Relaxed structures from a DFT study of the gas-phase oxidative addition CuCl + HCl → CuHCl2

They can include metastable forms and fragments. Learned potentials proposed many of the starting structures.

A free molecule (2 Cl, 1 Cu and 1 H atoms, triplet), relaxed in ωB97X-D3(BJ):
4
pbc="F F F"
Cu 0 0 0
Cl 1.138 1.402 1.013
Cl -1.211 0.11 -1.676
H 0.073 -1.512 0.663

The reactants' complex (2 Cl, 1 Cu and 1 H atoms, singlet), relaxed in ωB97X-D3(BJ):
4
pbc="F F F"
Cu 0.107 -0.416 -0.582
Cl -0.333 -2.101 -1.731
Cl 0.538 1.365 0.684
H -0.312 1.152 1.628
